Relaxed crystal structures

TaRhZn (I4mm), relaxed in r2SCAN:
{"group": "I4mm", "cell": {"a": 3.199, "c": 8.787}, "sites": [["Ta", "2a", 0, 0, 0], ["Rh", "2a", 0, 0, 0.3364], ["Zn", "2a", 0, 0, 0.6756]]}

TaRhZn (Cmcm), relaxed in r2SCAN:
{"group": "Cmcm", "cell": {"a": 5.28, "b": 8.586, "c": 7.89}, "sites": [["Ta", "8f", 0, 0.3379, 0.0552], ["Zn", "4a", 0, 0, 0], ["Zn", "4c", 0, 0.8453, 0.25], ["Rh", "8g", 0.2566, 0.0996, 0.25]]}

TaRhZn (Cmcm), no spin, relaxed in r2SCAN:
{"group": "Cmcm", "cell": {"a": 4.869, "b": 8.774, "c": 8.411}, "sites": [["Ta", "8f", 0, 0.3335, 0.0454], ["Rh", "4a", 0, 0, 0], ["Rh", "4c", 0, 0.8101, 0.25], ["Zn", "8g", 0.2532, 0.0667, 0.25]]}

TaRhZn (P4/nmm), relaxed in r2SCAN:
{"group": "P4/nmm", "origin": 2, "cell": {"a": 3.157, "c": 9.071}, "sites": [["Ta", "2c", 0.25, 0.25, 0.0998], ["Rh", "2c", 0.25, 0.25, 0.7373], ["Zn", "2c", 0.25, 0.25, 0.427]]}

TaRhZn (P4/nmm), relaxed in r2SCAN:
{"group": "P4/nmm", "origin": 2, "cell": {"a": 3.151, "c": 18.193}, "sites": [["Ta", "2c", 0.25, 0.25, 0.0468], ["Ta", "2c", 0.25, 0.25, 0.8544], ["Rh", "2c", 0.25, 0.25, 0.226], ["Zn", "2c", 0.25, 0.25, 0.6894], ["Rh", "2c", 0.25, 0.25, 0.3857], ["Zn", "2c", 0.25, 0.25, 0.5391]]}

TaRhZn (P4/nmm), relaxed in r2SCAN:
{"group": "P4/nmm", "origin": 2, "cell": {"a": 2.896, "c": 21.631}, "sites": [["Zn", "2c", 0.25, 0.25, 0.0388], ["Zn", "2c", 0.25, 0.25, 0.8823], ["Rh", "2c", 0.25, 0.25, 0.1921], ["Ta", "2c", 0.25, 0.25, 0.7242], ["Rh", "2c", 0.25, 0.25, 0.3641], ["Ta", "2c", 0.25, 0.25, 0.5502]]}

TaRhZn (P4/mmm), relaxed in r2SCAN:
{"group": "P4/mmm", "cell": {"a": 3.15, "c": 18.297}, "sites": [["Zn", "1a", 0, 0, 0], ["Rh", "2h", 0.5, 0.5, 0.0803], ["Ta", "2g", 0, 0, 0.1616], ["Ta", "2h", 0.5, 0.5, 0.2609], ["Rh", "2g", 0, 0, 0.3426], ["Zn", "2h", 0.5, 0.5, 0.4241], ["Zn", "1b", 0, 0, 0.5]]}

TaRhZn (Cmmm), relaxed in r2SCAN:
{"group": "Cmmm", "cell": {"a": 19.928, "b": 11.869, "c": 3.076}, "sites": [["Ta", "4i", 0, 0.1496, 0], ["Ta", "8p", 0.164, 0.1377, 0], ["Ta", "4h", 0.081, 0, 0.5], ["Zn", "4i", 0, 0.3899, 0], ["Zn", "8p", 0.3234, 0.1165, 0], ["Zn", "4h", 0.4109, 0, 0.5], ["Rh", "4h", 0.2387, 0, 0.5], ["Rh", "8q", 0.0861, 0.2728, 0.5], ["Rh", "4f", 0.25, 0.25, 0.5]]}

TaRhZn (P63/mmc), relaxed in r2SCAN:
{"group": "P6_3/mmc", "cell": {"a": 4.386, "c": 5.331}, "sites": [["Ta", "2a", 0, 0, 0], ["Rh", "2c", "1/3", "2/3", 0.25], ["Zn", "2d", "1/3", "2/3", 0.75]]}

TaRhZn (P-62m), no spin, relaxed in r2SCAN:
{"group": "P-62m", "cell": {"a": 7.384, "c": 2.851}, "sites": [["Ta", "3g", 0.6346, 0, 0.5], ["Zn", "3f", 0.2964, 0, 0], ["Rh", "2c", "1/3", "2/3", 0], ["Rh", "1b", 0, 0, 0.5]]}

TaRhZn (P4/mmm), relaxed in r2SCAN:
{"group": "P4/mmm", "cell": {"a": 3.178, "c": 17.925}, "sites": [["Ta", "1a", 0, 0, 0], ["Rh", "2h", 0.5, 0.5, 0.0811], ["Zn", "2g", 0, 0, 0.164], ["Zn", "2h", 0.5, 0.5, 0.2373], ["Rh", "2g", 0, 0, 0.319], ["Ta", "2h", 0.5, 0.5, 0.4021], ["Ta", "1b", 0, 0, 0.5]]}

TaRhZn (P4/mmm), relaxed in r2SCAN:
{"group": "P4/mmm", "cell": {"a": 4.409, "c": 18.64}, "sites": [["Ta", "2f", 0, 0.5, 0], ["Ta", "2g", 0, 0, 0.093], ["Ta", "2h", 0.5, 0.5, 0.0968], ["Rh", "4i", 0, 0.5, 0.1807], ["Ta", "2g", 0, 0, 0.2693], ["Zn", "2h", 0.5, 0.5, 0.2648], ["Rh", "4i", 0, 0.5, 0.3444], ["Zn", "2g", 0, 0, 0.426], ["Zn", "2h", 0.5, 0.5, 0.4215], ["Zn", "2e", 0, 0.5, 0.5]]}
